Relaxed point defects in Sc6V13C18 (R-3)

Each is one defect in a periodic cell, named by the atoms that it adds and removes. Nearby atoms may have rearranged, and its site needn't be the most stable one. Unless it was free, the lattice is the bulk crystal's, which may come from another functional.

One interstitial H atom (C36HSc12V26), relaxed in r2SCAN with the lattice free:
75
Lattice="6.5889 -3.8041 4.9361 -6.5889 -3.8041 4.9361 0 -7.6082 -4.9361" pbc="T T T"
C -0.712 -9.272 -2.39
C 1.796 -7.39 -2.39
C -1.088 -6.16 -2.39
V -2.445 -9.413 -1.242
V 2.784 -8.821 -1.242
V -0.001 -7.607 -1.242
V -0.343 -4.588 -1.242
C -1.41 -10.858 -0.057
C 1.089 -9.06 -0.09
C -1.805 -7.826 -0.09
C 3.518 -7.202 -0.057
C 0.711 -5.936 -0.09
C -2.112 -4.763 -0.057
C 3.719 -10.175 -0.006
C -4.085 -9.546 -0.006
C 0.362 -3.102 -0.006
V -0.347 -12.195 1.223
V -3.135 -11.026 1.231
V 2.061 -10.41 1.234
Sc -0.719 -9.267 1.181
V 4.526 -8.612 1.231
V -3.46 -7.992 1.234
Sc 1.794 -7.4 1.181
Sc -1.079 -6.156 1.181
V 4.144 -5.612 1.223
V -3.802 -5.014 1.223
V 1.394 -4.42 1.234
V -1.395 -3.184 1.231
Sc 4.775 -11.622 1.289
Sc -5.866 -9.737 1.289
Sc 1.087 -1.464 1.289
C -2.118 -12.36 2.407
C 5.173 -7.064 2.407
C -3.06 -3.398 2.407
C 3.057 -11.817 2.521
C 0.359 -10.715 2.463
C -2.513 -9.473 2.465
C 2.87 -8.849 2.465
C -5.176 -8.151 2.521
C -2.873 -6.366 2.463
C 2.51 -5.742 2.463
C -0.362 -4.5 2.465
C 2.115 -2.854 2.521
Sc -1.09 -13.751 3.64
Sc 5.863 -5.478 3.64
Sc -4.778 -3.593 3.64
V 1.392 -12.031 3.698
V -1.397 -10.795 3.694
V 3.799 -10.2 3.706
V -4.147 -9.602 3.706
Sc 1.076 -9.059 3.747
Sc -1.797 -7.815 3.747
V 3.457 -7.222 3.694
V -4.529 -6.603 3.698
Sc 0.716 -5.948 3.747
V -2.064 -4.805 3.694
V 3.132 -4.189 3.698
V 0.344 -3.019 3.706
C -0.365 -12.113 4.934
C 4.082 -5.669 4.934
C -3.722 -5.04 4.934
C 2.109 -10.452 4.985
C -0.714 -9.279 5.018
C -3.52 -8.013 4.985
C 1.802 -7.389 5.018
C -1.092 -6.154 5.018
C 1.407 -4.357 4.985
V 0.34 -10.626 6.171
V -0.001 -7.607 6.171
V -2.787 -6.394 6.171
V 2.442 -5.802 6.171
C 1.085 -9.055 7.318
C -1.799 -7.824 7.318
C 0.709 -5.943 7.318
H -0.001 -7.607 9.868
